Relaxed structures from a DFT study of a free-standing (10-10) film of 6 cation layers cut from wurtzite (P63mc) ZnO; 2×1 cell, with 3 H2O taken up on each face per 34 Å² cell

They can include metastable forms, forms that only their symmetry keeps from distorting, and reference structures, such as a clean host or a free molecule. Many lattices were held, and may come from another functional. Learned potentials proposed many of the starting structures, and made any amorphous part.

A film (12 H, 30 O and 24 Zn atoms), relaxed in r2SCAN+rVV10:
66
Lattice="6.4613 0 0 0 5.2 0 0 0 34" pbc="T T F"
H 1.762 2.606 6.976
H 3.543 0.359 7.112
O 2.713 2.498 7.099
H 3.074 3.44 7.148
H 5.341 4.285 7.629
O 3.751 4.787 7.654
O 6.29 4.077 7.887
H 6.293 3.173 8.326
H 3.08 2.179 8.653
Zn 0.011 0.061 9.518
O 6.445 1.972 9.475
Zn 3.28 5.121 9.498
O 3.21 1.95 9.621
O 1.644 4.577 10.417
Zn 1.517 2.607 10.467
Zn 4.907 2.598 10.472
O 4.877 4.564 10.499
O 1.605 1.964 12.322
O 4.838 1.963 12.333
Zn 1.623 5.187 12.301
Zn 4.849 5.187 12.349
Zn 3.22 2.586 13.256
Zn 6.455 2.583 13.27
O 0.018 4.56 13.257
O 3.223 4.562 13.26
O 3.226 1.958 15.122
O 6.456 1.955 15.131
Zn 0.004 5.179 15.123
Zn 3.227 5.182 15.126
Zn 1.613 2.581 16.058
Zn 4.839 2.581 16.061
O 1.615 4.556 16.061
O 4.846 4.557 16.055
O 1.611 1.958 17.922
O 4.841 1.959 17.929
Zn 1.613 5.183 17.925
Zn 4.848 5.183 17.921
Zn 3.222 2.583 18.86
Zn 6.46 2.585 18.858
O -0.001 4.561 18.861
O 3.231 4.558 18.852
O 0.004 1.963 20.724
O 3.21 1.962 20.727
Zn 0.006 5.188 20.728
Zn 3.234 5.185 20.713
Zn 4.839 2.587 21.638
Zn 1.604 2.586 21.685
O 1.622 4.563 21.662
O 4.849 4.563 21.651
O 4.814 1.959 23.486
Zn 1.711 5.199 23.518
Zn 4.783 5.193 23.513
O 1.587 1.971 23.568
O 0.018 4.543 24.366
Zn 6.412 2.513 24.489
Zn 3.219 2.653 24.47
O 3.244 4.565 24.51
H 0.148 4.768 25.335
H 3.398 0.565 25.662
O 3.404 1.47 26.101
O 5.947 2.169 26.333
H 4.355 1.674 26.357
H 0.158 0.819 26.844
H 6.153 2.94 26.877
O 0.514 5.075 26.896
H 1.463 5.176 27.024

A film (12 H, 30 O and 24 Zn atoms), relaxed in r2SCAN+rVV10:
66
Lattice="6.4613 0 0 0 5.2 0 0 0 34.4" pbc="T T F"
H 6.004 1.81 6.999
O 5.638 2.48 7.586
H 3.617 4.039 7.611
H 6.43 3.927 7.719
H 1.431 4.483 7.984
O 0.453 4.746 8.016
O 2.942 4.052 8.297
H 5.992 2.221 8.501
H 3.186 2.496 9.12
Zn 0.063 0.026 9.938
O 3.233 1.941 9.945
Zn 3.265 5.141 9.852
O 6.458 1.954 9.974
O 4.884 4.584 10.819
Zn 1.553 2.622 10.873
Zn 4.9 2.612 10.882
O 1.669 4.583 10.885
Zn 1.64 0.005 12.738
O 1.632 1.979 12.735
O 4.844 1.972 12.733
Zn 4.864 5.196 12.702
O 0.012 4.569 13.648
Zn 0.008 2.591 13.663
Zn 3.239 2.602 13.671
O 3.261 4.575 13.659
O 0.009 1.962 15.524
O 3.245 1.964 15.531
Zn 0.011 5.186 15.517
Zn 3.251 5.189 15.526
O 1.629 4.562 16.447
Zn 1.625 2.586 16.453
Zn 4.859 2.585 16.465
O 4.864 4.56 16.46
O 1.626 1.959 18.316
O 4.858 1.96 18.33
Zn 1.629 5.184 18.312
Zn 4.864 5.184 18.324
O 3.244 4.559 19.246
Zn 0.017 2.585 19.254
Zn 3.236 2.584 19.253
O 0.019 4.56 19.254
O 0.019 1.963 21.118
O 3.223 1.962 21.12
Zn 0.022 5.188 21.12
Zn 3.246 5.186 21.107
Zn 4.853 2.587 22.029
O 4.864 4.563 22.041
Zn 1.618 2.587 22.078
O 1.636 4.564 22.055
Zn 1.724 0.003 23.91
O 4.826 1.96 23.877
Zn 4.796 5.194 23.903
O 1.598 1.974 23.961
O 0.031 4.548 24.757
Zn 6.423 2.518 24.88
Zn 3.231 2.656 24.859
O 3.257 4.568 24.9
H 0.161 4.776 25.725
H 3.409 0.569 26.051
O 3.411 1.473 26.491
H 4.36 1.68 26.749
O 5.951 2.182 26.723
H 0.169 0.834 27.231
H 6.159 2.953 27.267
O 0.532 5.093 27.281
H 1.482 0.003 27.401

A film (12 H, 30 O and 24 Zn atoms), relaxed in r2SCAN+rVV10:
66
Lattice="6.4613 0 0 0 5.2 0 0 0 34.3" pbc="T T F"
H 5.125 1.937 7.023
O 6.064 1.992 7.23
H 6.384 1.043 7.275
H 0.044 4.006 7.501
H 2.048 4.309 7.904
O 0.466 4.778 7.901
O 3.016 4.128 8.132
H 3.057 3.214 8.53
H 6.363 2.134 8.912
O 3.221 1.969 9.725
Zn 3.235 0.058 9.786
Zn 0.034 5.069 9.756
O 6.455 1.927 9.878
Zn 1.691 2.595 10.729
Zn 4.752 2.589 10.72
O 4.861 4.562 10.687
O 1.64 4.561 10.767
O 1.615 1.964 12.594
O 4.844 1.961 12.58
Zn 1.621 5.188 12.614
Zn 4.856 5.184 12.567
Zn 3.233 2.584 13.53
Zn 6.457 2.586 13.518
O 3.251 4.561 13.524
O 6.456 4.562 13.525
O 3.234 1.959 15.393
O 6.459 1.961 15.385
Zn 3.24 5.183 15.39
Zn 6.46 5.185 15.389
Zn 1.614 2.585 16.319
Zn 4.849 2.584 16.328
O 1.619 4.561 16.317
O 4.851 4.559 16.329
O 1.613 1.96 18.183
O 4.845 1.961 18.195
Zn 1.616 5.184 18.184
Zn 4.851 5.186 18.193
Zn 0.004 2.586 19.123
Zn 3.224 2.584 19.123
O 0.005 4.562 19.126
O 3.231 4.559 19.117
O 0.005 1.963 20.988
O 3.209 1.962 20.989
Zn 0.009 5.188 20.992
Zn 3.233 5.185 20.979
Zn 1.605 2.586 21.948
Zn 4.839 2.587 21.899
O 1.623 4.564 21.927
O 4.851 4.563 21.914
O 4.81 1.958 23.747
Zn 1.71 0 23.783
O 1.585 1.971 23.83
Zn 4.781 5.192 23.777
O 0.017 4.544 24.629
Zn 6.409 2.513 24.748
Zn 3.216 2.652 24.734
O 3.243 4.564 24.774
H 0.146 4.769 25.598
H 3.397 0.564 25.924
O 3.401 1.468 26.364
H 4.351 1.675 26.62
O 5.941 2.174 26.592
H 0.157 0.826 27.103
H 6.149 2.945 27.136
O 0.516 5.084 27.156
H 1.466 5.19 27.277
